Relaxed structures from a DFT study of the Si-terminated fluorite CoSi2(111) / 7 atomic planes of N-terminated rock-salt TaN(111) / Si-terminated fluorite CoSi2(111) junction

They can include metastable forms and reference structures, such as a clean host or a free molecule. Learned potentials proposed many of the starting structures, and made any amorphous part.

The stack (72 Co, 52 N, 144 Si and 39 Ta atoms), relaxed in r2SCAN under constraints:
307
Lattice="11.2537 0 0 -5.6269 9.746 0 0 0 46" pbc="T T F"
Si 1.876 1.083 6.5
Si 5.627 1.083 6.5
Si 9.378 1.083 6.5
Si 0 4.332 6.5
Si 3.751 4.332 6.5
Si 7.502 4.332 6.5
Si -1.876 7.58 6.5
Si 1.876 7.58 6.5
Si 5.627 7.58 6.5
Co 0 0 7.272
Co 3.751 0 7.272
Co 7.502 0 7.272
Co -1.876 3.249 7.272
Co 1.876 3.249 7.272
Co 5.627 3.249 7.272
Co -3.751 6.497 7.272
Co 0 6.497 7.272
Co 3.751 6.497 7.272
Si 0 2.166 8.043
Si 3.751 2.166 8.043
Si 7.502 2.166 8.043
Si -1.876 5.414 8.043
Si 1.876 5.414 8.043
Si 5.627 5.414 8.043
Si -3.751 8.663 8.043
Si 0 8.663 8.043
Si 3.751 8.663 8.043
Si 0 0 9.574
Si 3.751 0 9.574
Si 7.502 0 9.574
Si -1.876 3.249 9.574
Si 1.876 3.249 9.574
Si 5.627 3.249 9.574
Si -3.751 6.497 9.574
Si 0 6.497 9.574
Si 3.751 6.497 9.574
Co 0 2.166 10.345
Co 3.751 2.166 10.345
Co 7.502 2.166 10.345
Co -1.876 5.414 10.345
Co 1.876 5.414 10.345
Co 5.627 5.414 10.345
Co -3.751 8.663 10.345
Co 0 8.663 10.345
Co 3.751 8.663 10.345
Si 1.876 1.083 11.117
Si 5.627 1.083 11.117
Si 9.378 1.083 11.117
Si 0 4.332 11.117
Si 3.751 4.332 11.117
Si 7.502 4.332 11.117
Si -1.876 7.58 11.117
Si 1.876 7.58 11.117
Si 5.627 7.58 11.117
Si 0.013 2.135 12.626
Si 3.753 2.214 12.636
Si 7.47 2.155 12.637
Si -1.892 5.376 12.63
Si 1.877 5.421 12.639
Si 5.61 5.399 12.615
Si 3.776 8.673 12.639
Si -3.737 8.618 12.651
Si -0.031 8.72 12.651
Co -0.012 4.302 13.349
Co 1.86 7.631 13.327
Co 1.921 1.044 13.4
Co -1.816 7.527 13.446
Co 5.56 1.138 13.505
Co 9.39 1.109 13.47
Co 7.455 4.284 13.46
Co 3.771 4.382 13.526
Co 5.607 7.518 13.572
Si -3.704 6.454 14.022
Si 7.47 0.078 14.129
Si 1.887 3.201 14.078
Si -5.597 9.745 14.078
Si 9.336 3.3 14.198
Si 0.05 6.452 14.199
Si 5.599 3.272 14.292
Si 3.651 6.522 14.252
Si -1.886 9.697 14.264
Si -0.01 4.109 15.536
Si 1.854 7.788 15.478
Si 1.841 1.058 15.739
Si -2.171 7.566 15.677
Si 5.487 1.207 15.79
Si 9.288 1.341 15.798
Si 7.374 4.328 15.79
Si 3.789 4.395 15.798
Si 5.15 7.721 15.856
Co 7.008 6.579 16.169
Co 11.091 0.13 16.283
Co 1.897 3.236 16.337
Co 7.454 0.139 16.413
Co 0.931 5.889 16.404
Co -1.885 3.534 16.553
Co -2.004 9.62 16.652
Co 3.33 6.673 16.776
Co 5.563 3.315 17.103
Si -4.134 8.656 17.134
Si 0.049 2.139 17.315
Si 3.56 2.037 17.395
Si 7.678 2.27 17.41
Si 5.304 5.682 17.396
Si 3.666 9.048 17.39
Si -2.844 5.738 17.585
Co -0.993 7.338 17.56
Si 0.06 9.425 17.625
Si 2.342 4.818 17.734
Si -0.628 5.088 17.693
Si 1.359 7.456 17.804
N 3.378 1.566 19.134
N 0.272 1.923 19.125
N 8.358 2.468 19.117
N 5.054 6.128 19.139
N -4.287 8.606 19.065
N 6.181 0.285 19.236
N 5.543 3.367 19.201
Ta -2.407 9.229 19.155
N 3.773 9.32 19.176
N 7.885 5.549 19.294
N 2.516 4.289 19.374
N -0.439 4.831 19.414
N -1.266 7.651 19.419
N 1.575 7.213 19.512
Ta 3.579 7.398 19.71
Ta 7.256 3.767 20.211
Ta 1.917 2.406 20.305
Ta -0.044 0.089 20.362
Ta 7.899 0.835 20.363
Ta 6.579 6.951 20.375
Ta 5.104 1.625 20.494
Ta -0.9 3.07 20.458
Ta 4.37 4.503 20.473
Ta 1.19 5.416 20.613
Ta -1.727 6.074 20.594
Ta 0.224 8.488 20.685
N -1.588 9.573 21.146
N 4.893 8.023 21.291
N 9.704 1.238 21.516
N 3.113 6.011 21.475
N 1.62 0.736 21.635
N 3.632 2.854 21.634
N -2.375 4.217 21.595
N 6.976 2.166 21.672
N 0.9 3.64 21.734
N 6.081 5.214 21.654
N 2.111 8.864 21.691
N -3.068 7.304 21.784
N -0.06 6.717 21.873
Ta -4.517 8.635 22.64
Ta 3.447 1.089 22.823
Ta 0.195 1.939 22.759
Ta 5.525 3.315 22.751
Ta -0.545 4.844 22.838
Ta 3.874 9.258 22.823
Ta 6.355 0.433 22.927
Ta 4.71 6.534 22.874
Ta 1.8 7.09 22.888
Ta -1.367 8.122 22.908
Ta 8.684 2.594 23.034
Ta 2.645 4.282 23.004
Ta 7.806 5.505 23.036
N -2.869 9.21 24.019
N 0.027 0.217 24.112
N 2.049 2.43 24.13
N 4.576 4.735 24.061
N -1.696 6.283 24.145
N 6.565 6.946 24.115
N 8.112 0.742 24.19
N -0.736 3.216 24.235
N 7.198 3.612 24.152
N 1.143 5.365 24.182
N 5.183 1.715 24.251
N 3.273 7.75 24.251
N 0.439 8.417 24.271
Ta 3.066 5.834 25.248
Ta 5.12 8.129 25.249
Ta 9.847 1.415 25.271
Ta 3.846 3.086 25.263
Ta -2.259 4.372 25.299
Ta 6.241 5.177 25.375
Ta -2.957 7.598 25.408
Ta 1.831 0.699 25.454
Ta -1.094 9.697 25.466
Ta -0.111 6.668 25.558
Ta 0.812 3.673 25.709
Ta 6.859 2.328 25.793
Ta 1.996 8.97 25.781
N -0.517 4.926 26.337
N 4.815 6.402 26.409
N 0.293 1.833 26.484
N 8.691 2.676 26.535
N 2.564 4.205 26.501
N 7.906 5.789 26.493
N 1.736 7.005 26.465
N -4.405 8.694 26.489
N 3.9 9.349 26.489
N 6.371 0.511 26.568
N 3.387 1.386 26.625
N 5.558 3.558 26.563
N -1.281 7.903 26.614
Si -0.075 2.399 28.138
Si 3.397 2.354 28.147
Si -2.61 5.687 28.11
Si 4.879 6.121 28.132
Si 1.499 6.245 28.105
Si -4.231 8.711 28.235
Si 3.427 9.181 28.193
Co 1.71 3.935 28.372
Co 6.959 0.453 28.452
Co 9.135 3.403 28.496
Co -0.689 6.983 28.489
Co 5.168 3.775 28.551
Co 3.253 0.196 28.851
Co 6.84 6.539 29.189
Co 3.206 7.178 29.222
Si -0.367 4.761 29.28
Si 8.923 1.403 29.45
Si 7.205 4.289 29.437
Si 1.141 8.2 29.376
Si 1.495 1.401 29.491
Si 5.214 1.451 29.494
Si 3.378 4.861 29.553
Si -2.452 7.771 29.591
Si 5.196 8.17 29.578
Si 7.105 0.425 30.919
Si 5.22 3.596 30.948
Si 9.077 3.579 30.901
Si 1.539 3.653 30.87
Si -0.408 6.863 30.901
Si 3.404 0.332 31.078
Si 10.893 0.369 31.16
Si 3.423 6.805 31.336
Si 7.179 6.872 31.313
Co -0.344 4.697 31.625
Co 1.516 7.959 31.605
Co 9.014 1.429 31.703
Co 1.498 1.486 31.711
Co 7.151 4.642 31.684
Co 5.265 1.452 31.771
Co 3.384 4.651 31.806
Co -2.199 7.933 31.839
Co 5.284 7.953 31.836
Si 3.382 2.503 32.569
Si 7.154 2.508 32.567
Si -0.374 2.565 32.561
Si -2.202 5.721 32.561
Si 5.291 5.709 32.599
Si 1.473 5.769 32.556
Si -0.32 9.026 32.561
Si 3.351 9.046 32.595
Si -4.08 9.073 32.602
Si 1.522 1.44 34.085
Si 5.273 1.44 34.085
Si 9.025 1.44 34.085
Si -0.354 4.688 34.085
Si 3.398 4.688 34.085
Si 7.149 4.688 34.085
Si -2.229 7.937 34.085
Si 1.522 7.937 34.085
Si 5.273 7.937 34.085
Co -0.353 2.523 34.857
Co 3.398 2.523 34.857
Co 7.149 2.523 34.857
Co -2.229 5.771 34.857
Co 1.522 5.771 34.857
Co 5.273 5.771 34.857
Co -4.105 9.02 34.857
Co -0.354 9.02 34.857
Co 3.398 9.02 34.857
Si 3.398 0.357 35.629
Si 7.149 0.357 35.629
Si 10.9 0.357 35.629
Si 1.522 3.605 35.629
Si 5.273 3.605 35.629
Si 9.025 3.605 35.629
Si -0.353 6.854 35.629
Si 3.398 6.854 35.629
Si 7.149 6.854 35.629
Si -0.353 2.523 37.159
Si 3.398 2.523 37.159
Si 7.149 2.523 37.159
Si -2.229 5.771 37.159
Si 1.522 5.771 37.159
Si 5.273 5.771 37.159
Si -4.105 9.02 37.159
Si -0.354 9.02 37.159
Si 3.398 9.02 37.159
Co 3.398 0.357 37.931
Co 7.149 0.357 37.931
Co 10.9 0.357 37.931
Co 1.522 3.605 37.931
Co 5.273 3.605 37.931
Co 9.025 3.605 37.931
Co -0.353 6.854 37.931
Co 3.398 6.854 37.931
Co 7.149 6.854 37.931
Si 1.522 1.44 38.702
Si 5.273 1.44 38.702
Si 9.025 1.44 38.702
Si -0.354 4.688 38.702
Si 3.398 4.688 38.702
Si 7.149 4.688 38.702
Si -2.229 7.937 38.702
Si 1.522 7.937 38.702
Si 5.273 7.937 38.702

One of the parted halves (36 Co, 52 N, 72 Si and 39 Ta atoms), relaxed in r2SCAN with the first 54 atoms held:
199
Lattice="11.2537 0 0 -5.6269 9.746 0 0 0 46" pbc="T T F"
Si 1.876 1.083 6.5
Si 5.627 1.083 6.5
Si 9.378 1.083 6.5
Si 0 4.332 6.5
Si 3.751 4.332 6.5
Si 7.502 4.332 6.5
Si -1.876 7.58 6.5
Si 1.876 7.58 6.5
Si 5.627 7.58 6.5
Co 0 0 7.272
Co 3.751 0 7.272
Co 7.502 0 7.272
Co -1.876 3.249 7.272
Co 1.876 3.249 7.272
Co 5.627 3.249 7.272
Co -3.751 6.497 7.272
Co 0 6.497 7.272
Co 3.751 6.497 7.272
Si 0 2.166 8.043
Si 3.751 2.166 8.043
Si 7.502 2.166 8.043
Si -1.876 5.414 8.043
Si 1.876 5.414 8.043
Si 5.627 5.414 8.043
Si -3.751 8.663 8.043
Si 0 8.663 8.043
Si 3.751 8.663 8.043
Si 0 0 9.574
Si 3.751 0 9.574
Si 7.502 0 9.574
Si -1.876 3.249 9.574
Si 1.876 3.249 9.574
Si 5.627 3.249 9.574
Si -3.751 6.497 9.574
Si 0 6.497 9.574
Si 3.751 6.497 9.574
Co 0 2.166 10.345
Co 3.751 2.166 10.345
Co 7.502 2.166 10.345
Co -1.876 5.414 10.345
Co 1.876 5.414 10.345
Co 5.627 5.414 10.345
Co -3.751 8.663 10.345
Co 0 8.663 10.345
Co 3.751 8.663 10.345
Si 1.876 1.083 11.117
Si 5.627 1.083 11.117
Si 9.378 1.083 11.117
Si 0 4.332 11.117
Si 3.751 4.332 11.117
Si 7.502 4.332 11.117
Si -1.876 7.58 11.117
Si 1.876 7.58 11.117
Si 5.627 7.58 11.117
Si 0.046 2.197 12.615
Si 3.755 2.167 12.641
Si 7.442 2.172 12.61
Si 1.879 5.385 12.64
Si 5.601 5.395 12.637
Si -1.875 5.453 12.646
Si 3.77 8.601 12.609
Si -3.737 8.659 12.647
Si -0.034 8.658 12.643
Co 9.385 1.068 13.31
Co 7.472 4.333 13.431
Co 1.874 7.543 13.403
Co 5.638 7.528 13.447
Co 1.887 1.106 13.464
Co 5.593 1.089 13.54
Co 3.746 4.315 13.488
Co 0.017 4.359 13.523
Co -1.885 7.599 13.523
Si 9.358 3.216 13.906
Si 1.91 9.716 13.928
Si 5.617 9.735 14.007
Si 3.724 6.486 14.234
Si 3.702 -0.001 14.304
Si 1.891 3.249 14.288
Si 5.618 3.278 14.276
Si -3.733 6.482 14.251
Si 0.002 6.553 14.257
Si 9.383 1.1 15.554
Si 1.815 1.133 15.737
Si 7.511 4.297 15.691
Si 5.61 7.486 15.693
Si 1.908 7.662 15.675
Si 5.44 1.213 15.792
Si 3.743 4.354 15.775
Si 0.181 4.472 15.781
Si -1.89 7.624 15.834
Co 7.411 0.156 16.093
Co -1.744 3.297 16.068
Co 5.557 9.693 16.201
Co -3.661 6.352 16.616
Co 3.69 6.556 16.602
Co 0.069 6.749 16.615
Co 3.522 0.007 16.719
Co 1.899 3.241 16.746
Co 5.679 3.33 16.734
Si -0.085 2.069 17.01
Si 7.731 2.21 16.998
Si 3.567 8.862 17.037
Si -1.656 5.31 17.058
Si -4.008 8.53 17.09
Si 0.018 9.007 17.138
Si 5.627 5.497 17.19
Si 1.854 5.584 17.346
Si 3.719 2.158 17.362
N 4.507 6.05 18.504
N 4.817 2.958 18.615
N 2.024 4.204 18.566
N 3.101 0.942 18.683
N -0.19 1.592 18.724
N 8.103 2.3 18.737
N -1.189 4.749 18.704
N 7.207 5.525 18.681
N 1.145 6.704 18.688
N -4.722 8.449 18.75
N 3.379 9.068 18.781
N 0.288 9.661 18.8
N -1.827 7.62 19.057
Ta 6.653 3.612 19.194
Ta 1.553 2.369 19.422
Ta 3.066 7.187 19.717
Ta -3.01 9.046 19.769
Ta -1.371 2.975 19.915
Ta 3.761 4.511 19.887
Ta 0.543 5.017 19.915
Ta -2.423 5.919 19.892
Ta -0.003 7.894 19.897
Ta 5.116 9.517 19.899
Ta 7.552 0.558 19.986
Ta 5.919 6.717 19.961
Ta 4.787 1.258 20.068
N 6.532 2.293 20.781
N 1.303 0.484 20.94
N 3.313 2.634 20.916
N 5.637 4.779 21.023
N 1.707 8.504 21.048
N 9.426 1.106 21.071
N 0.53 3.157 21.093
N -3.637 7.252 21.121
N 8.49 4.155 21.15
N 2.385 5.493 21.169
N -0.663 6.297 21.249
N 4.418 7.944 21.18
N -1.401 9.242 21.238
Ta -0.889 4.424 22.214
Ta 4.246 6.105 22.2
Ta -0.032 1.448 22.332
Ta 8.025 2.355 22.299
Ta 5.134 2.931 22.289
Ta 1.241 6.843 22.292
Ta 6.257 8.439 22.278
Ta 2.894 0.95 22.363
Ta 2.166 3.619 22.433
Ta 7.303 5.418 22.434
Ta 5.957 0.044 22.454
Ta -2.044 7.47 22.534
Ta 3.124 9.22 22.457
N -1.389 2.845 23.585
N 6.788 3.671 23.619
N 3.882 4.395 23.552
N 0.816 5.028 23.57
N -2.179 5.588 23.644
N 5.844 6.641 23.562
N 2.901 7.267 23.59
N -0.2 7.985 23.618
N -3.244 8.948 23.624
N 4.591 1.175 23.729
N 1.449 1.969 23.717
N 4.986 9.508 23.655
N 7.441 0.044 24.014
Ta 9.231 1.097 24.722
Ta 6.445 1.817 24.778
Ta 3.27 2.602 24.756
Ta -3.582 7.045 24.751
Ta -0.767 6.398 24.962
Ta 0.221 3.294 25.128
Ta 8.445 4.146 25.149
Ta 5.415 4.729 25.107
Ta 2.361 5.588 25.057
Ta 4.623 7.848 25.101
Ta 1.128 0.337 25.183
Ta -1.461 9.425 25.281
Ta 1.57 8.634 25.62
N 8.08 2.368 25.848
N 5.044 3.039 25.816
N 2.001 3.829 25.839
N -0.211 1.572 25.884
N -1.006 4.562 25.921
N 7.13 5.337 25.902
N 4.129 6.065 25.859
N 1.089 6.728 25.929
N -1.902 7.64 25.94
N 6.311 8.317 25.89
N 2.824 0.859 25.98
N 3.388 9.057 26.049
N 5.838 0.15 26.145

One of the parted halves (36 Co and 72 Si atoms), relaxed in r2SCAN with the first 54 atoms held:
108
Lattice="11.2537 0 0 -5.6269 9.746 0 0 0 46" pbc="T T F"
Si 0.651 1.44 33.647
Si 4.402 1.44 33.647
Si 8.154 1.44 33.647
Si -1.225 4.689 33.647
Si 2.527 4.689 33.647
Si 6.278 4.689 33.647
Si -3.1 7.938 33.647
Si 0.651 7.938 33.647
Si 4.402 7.938 33.647
Co 2.527 0.357 34.419
Co 6.278 0.357 34.419
Co 10.029 0.357 34.419
Co 0.651 3.606 34.419
Co 4.402 3.606 34.419
Co 8.154 3.606 34.419
Co -1.225 6.855 34.419
Co 2.527 6.855 34.419
Co 6.278 6.855 34.419
Si -1.225 2.523 35.19
Si 2.527 2.523 35.19
Si 6.278 2.523 35.19
Si -3.1 5.772 35.19
Si 0.651 5.772 35.19
Si 4.402 5.772 35.19
Si -4.976 9.021 35.19
Si -1.225 9.021 35.19
Si 2.527 9.021 35.19
Si 2.527 0.357 36.721
Si 6.278 0.357 36.721
Si 10.029 0.357 36.721
Si 0.651 3.606 36.721
Si 4.402 3.606 36.721
Si 8.154 3.606 36.721
Si -1.225 6.855 36.721
Si 2.527 6.855 36.721
Si 6.278 6.855 36.721
Co -1.225 2.523 37.492
Co 2.527 2.523 37.492
Co 6.278 2.523 37.492
Co -3.1 5.772 37.492
Co 0.651 5.772 37.492
Co 4.402 5.772 37.492
Co -4.976 9.021 37.492
Co -1.225 9.021 37.492
Co 2.527 9.021 37.492
Si 0.651 1.44 38.264
Si 4.402 1.44 38.264
Si 8.154 1.44 38.264
Si -1.225 4.689 38.264
Si 2.527 4.689 38.264
Si 6.278 4.689 38.264
Si -3.1 7.938 38.264
Si 0.651 7.938 38.264
Si 4.402 7.938 38.264
Si 2.54 0.37 27.63
Si 6.289 0.369 27.631
Si 10.041 0.37 27.63
Si 0.664 3.619 27.63
Si 4.414 3.62 27.631
Si 8.164 3.617 27.63
Si -1.212 6.866 27.631
Si 2.539 6.868 27.631
Si 6.29 6.867 27.63
Co -1.212 2.535 28.288
Co 2.539 2.536 28.289
Co 6.289 2.535 28.289
Co -3.088 5.783 28.288
Co 0.663 5.784 28.289
Co 4.414 5.785 28.289
Co -4.963 9.034 28.288
Co -1.213 9.031 28.288
Co 2.539 9.033 28.289
Si 0.663 1.452 29.05
Si 8.165 1.452 29.05
Si -1.213 4.7 29.05
Si -3.089 7.948 29.05
Si 4.414 1.451 29.05
Si 2.539 4.701 29.05
Si 6.29 4.701 29.05
Si 0.663 7.949 29.051
Si 4.415 7.951 29.05
Si -1.213 2.532 30.575
Si 2.538 2.533 30.575
Si 6.289 2.532 30.576
Si -3.089 5.781 30.575
Si 0.662 5.781 30.576
Si 4.414 5.782 30.576
Si -4.964 9.03 30.575
Si -1.213 9.03 30.575
Si 2.538 9.03 30.575
Co 0.664 1.451 31.353
Co 4.415 1.451 31.353
Co 8.166 1.451 31.353
Co -1.212 4.699 31.353
Co 2.539 4.7 31.353
Co 6.291 4.7 31.353
Co -3.088 7.948 31.353
Co 0.664 7.948 31.353
Co 4.415 7.948 31.353
Si 2.54 0.368 32.105
Si 6.291 0.368 32.106
Si 10.042 0.368 32.106
Si 0.664 3.617 32.106
Si 4.415 3.617 32.105
Si 8.166 3.616 32.106
Si -1.212 6.865 32.105
Si 2.54 6.865 32.106
Si 6.291 6.866 32.106
